Relaxed structures from a DFT study of interstitial Ni at the Si core of the basal 30° Shockley partial in SiC (P63mc)

They can include metastable forms and reference structures, such as a clean host or a free molecule. Learned potentials proposed many of the starting structures, and made any amorphous part.

The defect in the perfect supercell (C448NiSi448, charge +2, net moment 2 μB), relaxed in r2SCAN:
897
Lattice="18.6574 -20.1532 -1.5388 18.6574 20.1532 1.5388 0 0 12.3107" pbc="T T T"
Si 17.77 -17.615 0
C 17.771 -15.734 0
Si 15.991 -15.105 0
Si 21.329 -15.106 0
C 15.994 -13.224 0
C 21.325 -13.223 0
Si 14.215 -12.591 0
Si 19.549 -12.59 0
Si 24.88 -12.594 0
C 14.217 -10.699 0
C 19.548 -10.699 0
C 24.878 -10.7 0
Si 10.665 -10.076 0
Si 15.994 -10.073 0
Si 21.325 -10.074 0
Si 26.654 -10.077 0
C 10.665 -8.188 0
C 15.995 -8.187 0
C 21.324 -8.187 0
C 26.654 -8.188 0
Si 7.117 -7.561 -0.001
Si 12.443 -7.556 0
Si 17.771 -7.555 0
Si 23.1 -7.556 0
Si 28.428 -7.56 0
C 7.117 -5.665 -0.001
C 12.443 -5.662 0
C 17.771 -5.662 0
C 23.1 -5.662 0
C 28.429 -5.663 0
Si 5.348 -5.047 -0.003
Si 10.669 -5.039 0
Si 15.995 -5.037 0
Si 21.323 -5.037 0
Si 26.649 -5.039 0
Si 31.975 -5.045 0
C 5.354 -3.154 -0.005
C 10.668 -3.15 0
C 26.652 -3.15 0
C 15.995 -3.149 0
C 21.323 -3.149 0
C 31.983 -3.15 -0.001
Si 3.6 -2.521 -0.022
Si 8.896 -2.519 -0.001
Si 14.22 -2.518 0
Si 19.547 -2.518 0
Si 24.872 -2.518 0
Si 30.193 -2.518 0
C 3.56 -0.628 -0.001
C 8.89 -0.625 0
C 14.218 -0.624 0
C 19.547 -0.623 0
C 24.876 -0.624 0
C 30.202 -0.624 -0.001
C 35.537 -0.623 -0.004
Si 5.349 0.004 -0.001
Si 10.669 0 0
Si 15.995 0 0
Si 21.323 0 0
Si 26.649 0.001 0
Si 16.791 17.557 1.389
C 18.661 -18.244 1.542
Si 20.449 -17.617 1.542
C 15.104 -15.734 1.541
C 20.438 -15.734 1.539
Si 18.661 -15.105 1.54
C 13.328 -13.224 1.539
C 18.659 -13.224 1.539
C 23.99 -13.226 1.539
Si 16.882 -12.59 1.539
Si 22.215 -12.591 1.539
C 11.552 -10.7 1.539
C 16.883 -10.699 1.539
C 22.213 -10.699 1.539
Si 13.329 -10.074 1.539
Si 18.659 -10.073 1.539
Si 23.989 -10.075 1.539
C 8.001 -8.19 1.539
C 13.33 -8.188 1.539
C 18.659 -8.187 1.539
C 23.989 -8.188 1.539
C 29.319 -8.189 1.539
Si 9.779 -7.558 1.539
Si 15.107 -7.555 1.539
Si 20.436 -7.555 1.539
Si 25.764 -7.557 1.539
C 9.779 -5.663 1.539
C 15.107 -5.662 1.539
C 20.436 -5.662 1.539
C 25.765 -5.663 1.539
C 31.095 -5.663 1.539
Si 8.007 -5.041 1.539
Si 13.332 -5.038 1.539
Si 18.659 -5.037 1.539
Si 23.986 -5.038 1.539
Si 29.312 -5.041 1.539
C 8.007 -3.152 1.539
C 29.317 -3.15 1.539
C 13.331 -3.15 1.539
C 18.659 -3.149 1.539
C 23.988 -3.15 1.539
Si 6.239 -2.52 1.539
Si 11.557 -2.519 1.539
Si 16.883 -2.518 1.539
Si 22.21 -2.518 1.539
Si 27.534 -2.518 1.539
Si 32.847 -2.505 1.539
C 0.898 -0.622 1.539
C 6.226 -0.625 1.539
C 11.554 -0.624 1.539
C 16.883 -0.623 1.539
C 22.212 -0.624 1.539
C 27.54 -0.624 1.539
C 32.855 -0.617 1.539
Si 2.703 0.01 1.539
Si 8.008 0.001 1.539
Si 13.332 0 1.539
Si 18.659 0 1.539
Si 23.986 0.001 1.539
Si 29.31 0.003 1.539
Si 34.584 0.056 1.539
C 2.666 1.887 1.539
C 8 1.888 1.539
C 13.33 1.889 1.539
C 18.659 1.889 1.539
C 23.989 1.889 1.539
C 29.318 1.889 1.539
C 34.647 1.909 1.539
Si 4.455 2.525 1.539
Si 9.78 2.52 1.539
Si 15.107 2.519 1.539
Si 20.435 2.519 1.539
Si 25.763 2.521 1.539
Si 31.089 2.526 1.539
C 4.444 4.415 1.539
C 9.775 4.414 1.539
C 15.106 4.414 1.539
C 20.436 4.415 1.539
C 25.766 4.415 1.539
C 31.097 4.416 1.539
Si 8.001 5.039 1.539
Si 13.329 5.036 1.539
Si 18.659 5.036 1.539
Si 23.988 5.037 1.539
Si 29.317 5.041 1.539
C 7.998 6.927 1.539
C 13.328 6.926 1.539
C 18.66 6.927 1.539
C 23.99 6.927 1.539
C 29.321 6.927 1.539
Si 11.551 7.555 1.539
Si 16.883 7.553 1.539
Si 22.214 7.555 1.539
Si 27.543 7.558 1.539
C 11.551 9.452 1.539
C 16.883 9.452 1.539
C 22.214 9.453 1.539
C 27.545 9.452 1.539
Si 13.326 10.07 1.539
Si 18.66 10.068 1.538
Si 23.994 10.071 1.538
C 13.327 11.964 1.539
C 18.66 11.965 1.538
C 23.994 11.961 1.537
Si 15.1 12.584 1.539
Si 20.439 12.585 1.537
C 15.103 14.492 1.538
C 20.438 14.493 1.54
Si 18.659 15.089 1.543
C 18.659 17.015 1.541
Si 18.693 -20.096 1.593
Si 17.768 -17.617 3.087
C 17.77 -15.733 3.079
Si 15.992 -15.105 3.08
Si 21.329 -15.107 3.079
C 15.994 -13.223 3.078
C 21.325 -13.224 3.078
Si 14.216 -12.591 3.078
Si 19.549 -12.59 3.078
Si 24.88 -12.594 3.078
C 14.217 -10.699 3.078
C 19.548 -10.699 3.078
C 24.878 -10.7 3.078
Si 10.665 -10.076 3.078
Si 15.994 -10.073 3.078
Si 21.325 -10.074 3.078
Si 26.654 -10.077 3.078
C 10.665 -8.188 3.078
C 15.995 -8.187 3.078
C 21.324 -8.187 3.078
C 26.654 -8.188 3.078
Si 7.117 -7.562 3.078
Si 12.443 -7.556 3.078
Si 17.771 -7.555 3.078
Si 23.1 -7.556 3.078
Si 28.428 -7.56 3.078
C 7.117 -5.665 3.079
C 12.443 -5.662 3.078
C 17.771 -5.662 3.078
C 23.1 -5.662 3.077
C 28.429 -5.663 3.077
Si 5.348 -5.047 3.081
Si 10.669 -5.039 3.078
Si 15.995 -5.037 3.078
Si 21.323 -5.037 3.078
Si 26.649 -5.039 3.078
Si 31.975 -5.045 3.078
C 5.354 -3.154 3.083
C 10.668 -3.15 3.078
C 26.652 -3.15 3.077
C 15.995 -3.149 3.078
C 21.324 -3.149 3.078
C 31.983 -3.15 3.079
Si 3.6 -2.521 3.1
Si 8.896 -2.519 3.079
Si 14.22 -2.518 3.078
Si 19.547 -2.518 3.078
Si 24.872 -2.518 3.077
Si 30.193 -2.518 3.078
C 3.56 -0.628 3.079
C 8.89 -0.625 3.078
C 14.218 -0.624 3.078
C 19.547 -0.623 3.078
C 24.876 -0.624 3.078
C 30.202 -0.624 3.079
C 35.537 -0.623 3.082
Si 5.349 0.004 3.079
Si 10.669 0 3.078
Si 15.995 0 3.078
Si 21.323 0 3.078
Si 26.649 0.001 3.078
Si 31.965 0.009 3.085
C 5.335 1.889 3.078
C 10.665 1.888 3.078
C 15.995 1.889 3.078
C 21.324 1.889 3.078
C 26.654 1.889 3.078
C 31.983 1.891 3.079
Si 7.117 2.522 3.078
Si 12.443 2.519 3.078
Si 17.771 2.519 3.078
Si 23.099 2.52 3.078
Si 28.426 2.522 3.078
Si 33.751 2.536 3.084
C 7.11 4.415 3.078
C 12.441 4.414 3.078
C 17.771 4.415 3.078
C 23.101 4.415 3.078
C 28.431 4.415 3.078
Si 5.337 5.042 3.078
Si 10.665 5.037 3.078
Si 15.994 5.036 3.078
Si 21.324 5.037 3.078
Si 26.653 5.039 3.078
Si 31.981 5.045 3.078
C 10.663 6.927 3.078
C 15.994 6.927 3.078
C 21.325 6.927 3.078
C 26.656 6.927 3.078
Si 8.887 7.558 3.078
Si 14.216 7.554 3.078
Si 19.548 7.554 3.078
Si 24.879 7.556 3.078
Si 30.207 7.561 3.078
C 8.886 9.452 3.078
C 14.216 9.452 3.078
C 19.549 9.453 3.078
C 24.88 9.452 3.078
Si 10.661 10.074 3.078
Si 15.992 10.067 3.078
Si 21.327 10.07 3.078
Si 26.658 10.074 3.078
C 15.993 11.964 3.078
C 21.328 11.966 3.078
Si 12.435 12.591 3.078
Si 17.77 12.578 3.078
Si 23.114 12.582 3.078
C 17.77 14.486 3.078
C 23.121 14.476 3.078
Si 15.995 15.088 3.078
Si 21.356 15.07 3.078
C 15.993 17.014 3.078
C 21.421 16.963 3.078
Si 19.73 17.557 3.078
Ni 17.776 18.444 3.078
Si 18.66 -20.142 4.629
C 18.659 -18.261 4.618
Si 20.441 -17.625 4.619
C 15.105 -15.739 4.616
C 20.436 -15.737 4.616
Si 18.661 -15.106 4.618
C 13.329 -13.226 4.617
C 18.66 -13.224 4.617
C 23.99 -13.225 4.617
Si 16.882 -12.59 4.617
Si 22.215 -12.591 4.617
C 11.553 -10.7 4.617
C 16.883 -10.699 4.617
C 22.213 -10.699 4.617
Si 13.329 -10.075 4.617
Si 18.659 -10.073 4.617
Si 23.989 -10.075 4.616
C 8.001 -8.189 4.617
C 13.33 -8.188 4.617
C 18.659 -8.187 4.617
C 23.989 -8.188 4.616
C 29.318 -8.189 4.616
Si 9.779 -7.558 4.617
Si 15.107 -7.555 4.617
Si 20.436 -7.555 4.617
Si 25.764 -7.558 4.616
C 9.779 -5.663 4.617
C 15.107 -5.662 4.617
C 20.436 -5.662 4.616
C 25.764 -5.663 4.616
C 31.094 -5.664 4.616
Si 8.007 -5.041 4.618
Si 13.332 -5.038 4.617
Si 18.659 -5.037 4.617
Si 23.986 -5.038 4.616
Si 29.312 -5.042 4.616
C 8.007 -3.151 4.619
C 29.315 -3.151 4.616
C 13.331 -3.15 4.617
C 18.66 -3.149 4.617
C 23.987 -3.15 4.616
Si 6.239 -2.52 4.622
Si 11.557 -2.519 4.617
Si 16.883 -2.518 4.617
Si 22.21 -2.518 4.616
Si 27.534 -2.519 4.616
Si 32.831 -2.521 4.635
C 0.901 -0.616 4.631
C 6.225 -0.625 4.617
C 11.554 -0.624 4.617
C 16.883 -0.623 4.617
C 22.212 -0.624 4.616
C 27.54 -0.624 4.617
C 32.871 -0.628 4.617
Si 2.687 0.01 4.625
Si 8.007 0.001 4.617
Si 13.332 0 4.617
Si 18.659 0 4.617
Si 23.986 0.001 4.616
Si 29.309 0.003 4.619
Si 34.633 0.011 4.64
C 2.671 1.891 4.617
C 8 1.889 4.617
C 13.33 1.889 4.617
C 18.659 1.889 4.617
C 23.989 1.889 4.616
C 29.318 1.889 4.617
C 34.652 1.887 4.614
Si 4.453 2.526 4.619
Si 9.78 2.52 4.617
Si 15.107 2.519 4.617
Si 20.435 2.519 4.616
Si 25.763 2.521 4.617
Si 31.088 2.526 4.619
C 4.446 4.416 4.617
C 9.775 4.414 4.617
C 15.106 4.414 4.617
C 20.436 4.415 4.616
C 25.766 4.415 4.617
C 31.096 4.416 4.617
Si 8.001 5.039 4.617
Si 13.329 5.036 4.617
Si 18.659 5.036 4.617
Si 23.988 5.037 4.617
Si 29.317 5.041 4.617
C 7.998 6.927 4.616
C 13.328 6.926 4.617
C 18.66 6.927 4.617
C 23.99 6.927 4.617
C 29.321 6.927 4.617
Si 11.551 7.556 4.617
Si 16.882 7.553 4.617
Si 22.214 7.555 4.617
Si 27.543 7.558 4.617
C 11.551 9.452 4.617
C 16.883 9.452 4.616
C 22.214 9.453 4.617
C 27.545 9.452 4.617
Si 13.326 10.07 4.617
Si 18.66 10.068 4.617
Si 23.994 10.071 4.618
C 13.327 11.964 4.616
C 18.66 11.964 4.617
C 23.994 11.961 4.619
Si 15.1 12.584 4.616
Si 20.439 12.585 4.618
C 15.103 14.491 4.617
C 20.438 14.493 4.615
Si 18.659 15.089 4.613
C 18.659 17.015 4.614
Si 16.791 17.557 4.767
Si 17.769 -17.623 6.155
C 17.771 -15.736 6.155
Si 15.993 -15.109 6.155
Si 21.328 -15.109 6.155
C 15.994 -13.225 6.155
C 21.325 -13.225 6.155
Si 14.216 -12.592 6.155
Si 19.549 -12.59 6.155
Si 24.88 -12.594 6.155
C 14.218 -10.7 6.155
C 19.548 -10.699 6.155
C 24.877 -10.7 6.155
Si 10.665 -10.076 6.156
Si 15.994 -10.073 6.155
Si 21.325 -10.074 6.155
Si 26.653 -10.078 6.155
C 10.665 -8.188 6.156
C 15.995 -8.187 6.155
C 21.324 -8.187 6.155
C 26.653 -8.189 6.155
Si 7.114 -7.559 6.156
Si 12.443 -7.556 6.156
Si 17.771 -7.555 6.155
Si 23.1 -7.556 6.155
Si 28.427 -7.56 6.155
C 7.112 -5.663 6.155
C 12.443 -5.662 6.156
C 17.772 -5.662 6.155
C 23.1 -5.662 6.155
C 28.428 -5.664 6.155
Si 5.34 -5.042 6.156
Si 10.669 -5.039 6.156
Si 15.996 -5.037 6.155
Si 21.323 -5.037 6.155
Si 26.648 -5.04 6.155
Si 31.971 -5.05 6.159
C 5.337 -3.151 6.155
C 10.668 -3.15 6.156
C 26.65 -3.15 6.155
C 31.967 -3.156 6.164
C 15.995 -3.149 6.155
C 21.324 -3.149 6.155
Si 3.568 -2.517 6.16
Si 8.896 -2.519 6.157
Si 14.22 -2.518 6.155
Si 19.547 -2.518 6.155
Si 24.872 -2.518 6.155
Si 30.189 -2.52 6.159
C 3.562 -0.623 6.158
C 8.89 -0.624 6.156
C 14.219 -0.624 6.155
C 19.547 -0.623 6.155
C 24.876 -0.624 6.155
C 30.205 -0.625 6.155
C 35.539 -0.628 6.155
Si 5.344 0.003 6.157
Si 10.669 0 6.155
Si 15.996 0 6.155
Si 21.323 0 6.155
Si 26.648 0.001 6.156
Si 31.973 0.004 6.16
C 5.335 1.889 6.156
C 10.665 1.889 6.155
C 15.995 1.889 6.155
C 21.324 1.889 6.155
C 26.653 1.889 6.155
C 31.984 1.888 6.155
Si 7.116 2.522 6.156
Si 12.443 2.519 6.155
Si 17.771 2.519 6.155
Si 23.099 2.52 6.155
Si 28.426 2.522 6.156
Si 33.755 2.526 6.159
C 7.111 4.415 6.155
C 12.441 4.414 6.155
C 17.771 4.415 6.155
C 23.101 4.415 6.155
C 28.431 4.415 6.156
Si 5.337 5.042 6.156
Si 10.665 5.037 6.155
Si 15.994 5.035 6.155
Si 21.324 5.037 6.155
Si 26.653 5.039 6.155
Si 31.982 5.043 6.156
C 10.663 6.926 6.155
C 15.994 6.926 6.155
C 21.325 6.927 6.155
C 26.656 6.927 6.155
Si 8.887 7.557 6.155
Si 14.217 7.554 6.155
Si 19.548 7.554 6.155
Si 24.879 7.556 6.156
Si 30.208 7.56 6.156
C 8.885 9.452 6.155
C 14.216 9.451 6.155
C 19.549 9.453 6.155
C 24.88 9.451 6.156
Si 10.661 10.073 6.155
Si 15.993 10.068 6.155
Si 21.327 10.071 6.156
Si 26.658 10.075 6.156
C 15.992 11.965 6.156
C 21.326 11.966 6.156
Si 12.434 12.589 6.156
Si 17.771 12.584 6.157
Si 23.107 12.591 6.156
C 17.768 14.493 6.156
C 23.104 14.49 6.155
Si 15.977 15.068 6.176
Si 21.332 15.109 6.159
C 15.944 16.961 6.23
C 21.328 17.005 6.154
Si 19.562 17.649 6.172
Si 18.66 -20.142 7.682
C 18.659 -18.262 7.693
Si 20.441 -17.625 7.692
C 15.105 -15.739 7.695
C 20.436 -15.737 7.694
Si 18.661 -15.106 7.693
C 13.329 -13.226 7.694
C 18.66 -13.224 7.694
C 23.99 -13.226 7.694
Si 16.882 -12.59 7.694
Si 22.215 -12.591 7.694
C 11.553 -10.701 7.694
C 16.883 -10.699 7.694
C 22.213 -10.699 7.694
Si 13.329 -10.075 7.694
Si 18.66 -10.073 7.694
Si 23.989 -10.075 7.694
C 8 -8.188 7.694
C 13.33 -8.188 7.694
C 18.659 -8.187 7.694
C 23.989 -8.188 7.694
C 29.316 -8.191 7.694
Si 9.778 -7.558 7.694
Si 15.107 -7.555 7.694
Si 20.436 -7.555 7.694
Si 25.764 -7.558 7.694
C 9.778 -5.663 7.694
C 15.107 -5.662 7.694
C 20.436 -5.662 7.694
C 25.765 -5.663 7.694
C 31.088 -5.669 7.694
Si 8.004 -5.04 7.694
Si 13.332 -5.038 7.694
Si 18.659 -5.037 7.694
Si 23.986 -5.038 7.694
Si 29.308 -5.043 7.694
C 8.002 -3.15 7.694
C 29.308 -3.152 7.694
C 13.332 -3.15 7.694
C 18.66 -3.149 7.694
C 23.988 -3.15 7.694
Si 6.231 -2.519 7.694
Si 11.558 -2.519 7.694
Si 16.883 -2.518 7.694
Si 22.21 -2.518 7.694
Si 27.531 -2.519 7.694
Si 32.858 -2.521 7.694
C 0.893 -0.623 7.694
C 6.226 -0.624 7.694
C 11.554 -0.624 7.694
C 16.883 -0.623 7.694
C 22.212 -0.624 7.694
C 27.54 -0.624 7.694
C 32.871 -0.626 7.694
Si 2.676 0.006 7.694
Si 8.006 0.001 7.694
Si 13.332 0 7.694
Si 18.659 0 7.694
Si 23.986 0 7.694
Si 29.311 0.002 7.694
Si 34.64 0.007 7.694
C 2.669 1.89 7.694
C 8 1.889 7.694
C 13.33 1.889 7.694
C 18.659 1.889 7.694
C 23.988 1.889 7.694
C 29.318 1.889 7.694
C 34.651 1.888 7.694
Si 4.451 2.524 7.694
Si 9.78 2.52 7.694
Si 15.107 2.519 7.694
Si 20.436 2.519 7.694
Si 25.763 2.521 7.694
Si 31.09 2.524 7.694
C 4.445 4.415 7.694
C 9.776 4.414 7.694
C 15.106 4.414 7.694
C 20.436 4.415 7.694
C 25.766 4.415 7.694
C 31.097 4.415 7.694
Si 8.001 5.039 7.694
Si 13.329 5.036 7.694
Si 18.659 5.036 7.694
Si 23.988 5.038 7.694
Si 29.317 5.041 7.694
C 7.998 6.927 7.694
C 13.328 6.926 7.694
C 18.66 6.927 7.694
C 23.99 6.927 7.694
C 29.321 6.927 7.694
Si 11.551 7.555 7.694
Si 16.883 7.553 7.694
Si 22.214 7.556 7.694
Si 27.543 7.558 7.694
C 11.549 9.45 7.694
C 16.883 9.451 7.693
C 22.214 9.453 7.694
C 27.545 9.452 7.694
Si 13.325 10.068 7.694
Si 18.66 10.07 7.694
Si 23.992 10.074 7.694
C 13.323 11.959 7.695
C 18.66 11.965 7.694
C 23.992 11.965 7.694
Si 15.097 12.577 7.699
Si 20.439 12.591 7.695
C 15.093 14.473 7.704
C 20.436 14.492 7.694
Si 18.663 15.108 7.697
C 18.657 17.004 7.693
Si 16.881 17.631 7.725
Si 17.768 -17.617 9.223
C 17.77 -15.733 9.232
Si 15.992 -15.105 9.231
Si 21.329 -15.107 9.231
C 15.994 -13.223 9.233
C 21.325 -13.224 9.233
Si 14.216 -12.591 9.233
Si 19.549 -12.59 9.233
Si 24.879 -12.594 9.233
C 14.218 -10.699 9.233
C 19.548 -10.699 9.233
C 24.877 -10.701 9.233
Si 10.665 -10.076 9.233
Si 15.994 -10.073 9.233
Si 21.325 -10.074 9.233
Si 26.653 -10.078 9.233
C 10.665 -8.188 9.233
C 15.995 -8.187 9.233
C 21.324 -8.187 9.233
C 26.653 -8.189 9.233
Si 7.114 -7.559 9.233
Si 12.443 -7.556 9.233
Si 17.771 -7.555 9.233
Si 23.1 -7.556 9.233
Si 28.427 -7.56 9.233
C 7.112 -5.663 9.233
C 12.443 -5.662 9.233
C 17.772 -5.662 9.233
C 23.1 -5.662 9.233
C 28.428 -5.664 9.234
Si 5.34 -5.041 9.232
Si 10.669 -5.039 9.232
Si 15.996 -5.037 9.233
Si 21.323 -5.037 9.233
Si 26.648 -5.04 9.233
Si 31.971 -5.05 9.229
C 5.337 -3.151 9.233
C 10.668 -3.15 9.232
C 26.65 -3.15 9.234
C 31.967 -3.156 9.224
C 15.995 -3.149 9.233
C 21.324 -3.149 9.233
Si 3.568 -2.517 9.228
Si 8.896 -2.519 9.231
Si 14.22 -2.518 9.233
Si 19.547 -2.518 9.233
Si 24.872 -2.518 9.233
Si 30.189 -2.52 9.229
C 3.562 -0.623 9.231
C 8.89 -0.624 9.233
C 14.219 -0.624 9.233
C 19.547 -0.623 9.233
C 24.876 -0.624 9.233
C 30.205 -0.625 9.233
C 35.539 -0.629 9.233
Si 5.344 0.003 9.231
Si 10.669 0 9.233
Si 15.996 0 9.233
Si 21.323 0 9.233
Si 26.648 0.001 9.233
Si 31.973 0.004 9.228
C 5.335 1.889 9.233
C 10.665 1.889 9.233
C 15.995 1.889 9.233
C 21.324 1.889 9.233
C 26.653 1.889 9.233
C 31.984 1.888 9.233
Si 7.116 2.522 9.233
Si 12.443 2.519 9.233
Si 17.771 2.519 9.233
Si 23.099 2.52 9.233
Si 28.426 2.522 9.233
Si 33.755 2.526 9.23
C 7.111 4.415 9.233
C 12.441 4.414 9.233
C 17.771 4.415 9.233
C 23.101 4.415 9.233
C 28.431 4.415 9.233
Si 5.337 5.042 9.232
Si 10.665 5.037 9.233
Si 15.994 5.035 9.233
Si 21.324 5.037 9.233
Si 26.652 5.039 9.233
Si 31.982 5.043 9.233
C 10.663 6.926 9.233
C 15.994 6.926 9.233
C 21.325 6.928 9.233
C 26.655 6.927 9.233
Si 8.886 7.557 9.233
Si 14.216 7.553 9.233
Si 19.548 7.555 9.233
Si 24.878 7.557 9.233
Si 30.208 7.56 9.233
C 14.216 9.45 9.233
C 8.884 9.451 9.233
C 19.548 9.453 9.233
C 24.88 9.453 9.233
Si 10.66 10.072 9.233
Si 15.993 10.065 9.233
Si 21.326 10.072 9.233
Si 26.657 10.075 9.233
C 15.994 11.957 9.233
C 21.326 11.966 9.233
Si 12.432 12.587 9.233
Si 17.769 12.587 9.233
Si 23.105 12.593 9.233
C 17.768 14.49 9.233
C 23.103 14.491 9.233
Si 15.988 15.098 9.233
Si 21.331 15.111 9.233
C 15.983 16.994 9.233
C 21.326 17.004 9.233
Si 19.557 17.636 9.233
Si 18.693 -20.096 10.718
Si 34.633 0.01 10.748
Si 16.881 17.631 10.741
C 18.662 -18.244 10.769
Si 20.449 -17.617 10.768
C 15.104 -15.734 10.77
C 20.438 -15.734 10.772
Si 18.661 -15.105 10.771
C 13.328 -13.225 10.772
C 18.659 -13.224 10.772
C 23.99 -13.226 10.772
Si 16.882 -12.59 10.772
Si 22.215 -12.591 10.771
C 11.552 -10.7 10.772
C 16.883 -10.699 10.772
C 22.213 -10.699 10.772
Si 13.329 -10.074 10.772
Si 18.659 -10.073 10.772
Si 23.989 -10.075 10.772
C 8.001 -8.189 10.771
C 13.33 -8.188 10.772
C 18.659 -8.187 10.772
C 23.989 -8.188 10.772
C 29.318 -8.189 10.772
Si 9.779 -7.558 10.771
Si 15.107 -7.555 10.772
Si 20.436 -7.555 10.772
Si 25.764 -7.558 10.772
C 9.779 -5.663 10.771
C 15.107 -5.662 10.772
C 20.436 -5.662 10.772
C 25.764 -5.663 10.772
C 31.094 -5.664 10.772
Si 8.007 -5.041 10.77
Si 13.332 -5.038 10.772
Si 18.659 -5.037 10.772
Si 23.986 -5.038 10.772
Si 29.312 -5.042 10.772
C 8.007 -3.151 10.77
C 29.315 -3.151 10.772
C 13.331 -3.15 10.772
C 18.66 -3.149 10.772
C 23.987 -3.15 10.772
Si 6.239 -2.52 10.766
Si 11.557 -2.519 10.771
Si 16.883 -2.518 10.772
Si 22.21 -2.518 10.772
Si 27.534 -2.519 10.772
Si 32.831 -2.522 10.754
C 0.901 -0.616 10.758
C 6.225 -0.625 10.771
C 11.554 -0.624 10.772
C 16.883 -0.623 10.772
C 22.212 -0.624 10.772
C 27.54 -0.624 10.771
C 32.871 -0.629 10.772
Si 2.687 0.01 10.764
Si 8.007 0.001 10.771
Si 13.332 0 10.772
Si 18.659 0 10.772
Si 23.986 0.001 10.772
Si 29.309 0.003 10.77
C 2.671 1.891 10.771
C 8 1.889 10.772
C 13.33 1.889 10.772
C 18.659 1.889 10.772
C 23.989 1.889 10.772
C 29.318 1.889 10.771
C 34.652 1.887 10.774
Si 4.453 2.526 10.77
Si 9.78 2.52 10.772
Si 15.107 2.519 10.772
Si 20.435 2.519 10.772
Si 25.763 2.521 10.772
Si 31.088 2.526 10.77
C 4.446 4.416 10.772
C 9.776 4.414 10.772
C 15.106 4.414 10.772
C 20.436 4.415 10.772
C 25.766 4.415 10.772
C 31.096 4.416 10.771
Si 8.001 5.039 10.772
Si 13.329 5.036 10.772
Si 18.659 5.036 10.772
Si 23.988 5.038 10.772
Si 29.316 5.041 10.772
C 7.998 6.927 10.772
C 13.328 6.926 10.772
C 18.66 6.927 10.772
C 23.99 6.927 10.772
C 29.321 6.927 10.772
Si 11.551 7.555 10.772
Si 16.883 7.553 10.772
Si 22.214 7.556 10.772
Si 27.543 7.558 10.772
C 11.549 9.45 10.772
C 16.883 9.451 10.772
C 22.214 9.453 10.772
C 27.545 9.452 10.771
Si 13.325 10.068 10.772
Si 18.66 10.07 10.772
Si 23.992 10.074 10.771
C 13.323 11.959 10.771
C 18.66 11.965 10.772
C 23.992 11.965 10.772
Si 15.097 12.577 10.767
Si 20.439 12.591 10.771
C 15.093 14.473 10.762
C 20.436 14.492 10.772
Si 18.663 15.108 10.769
C 18.657 17.004 10.773
C 15.945 16.962 12.236
Si 31.965 0.009 12.303
C 5.335 1.889 12.31
C 10.665 1.888 12.311
C 15.995 1.889 12.311
C 21.324 1.889 12.311
C 26.654 1.889 12.311
C 31.983 1.891 12.309
Si 7.117 2.522 12.31
Si 12.443 2.519 12.311
Si 17.771 2.519 12.311
Si 23.099 2.52 12.311
Si 28.426 2.522 12.31
Si 33.751 2.536 12.304
C 7.11 4.414 12.311
C 12.441 4.414 12.311
C 17.771 4.415 12.311
C 23.101 4.415 12.311
C 28.431 4.415 12.311
Si 5.337 5.042 12.31
Si 10.665 5.037 12.311
Si 15.994 5.035 12.311
Si 21.324 5.037 12.31
Si 26.653 5.039 12.311
Si 31.981 5.045 12.31
C 10.663 6.926 12.311
C 15.994 6.926 12.311
C 21.325 6.927 12.31
C 26.656 6.927 12.311
Si 8.887 7.557 12.311
Si 14.217 7.554 12.311
Si 19.548 7.554 12.31
Si 24.879 7.556 12.31
Si 30.207 7.561 12.311
C 8.885 9.452 12.311
C 14.216 9.451 12.311
C 19.549 9.453 12.31
C 24.88 9.451 12.31
Si 10.661 10.073 12.311
Si 15.993 10.068 12.31
Si 21.327 10.071 12.31
Si 26.658 10.075 12.31
C 15.992 11.965 12.31
C 21.326 11.966 12.31
Si 12.434 12.589 12.31
Si 17.771 12.584 12.309
Si 23.107 12.591 12.31
C 17.768 14.493 12.31
C 23.104 14.49 12.311
Si 15.978 15.068 12.29
Si 21.332 15.109 12.307
C 21.328 17.005 12.312
Si 19.562 17.649 12.294
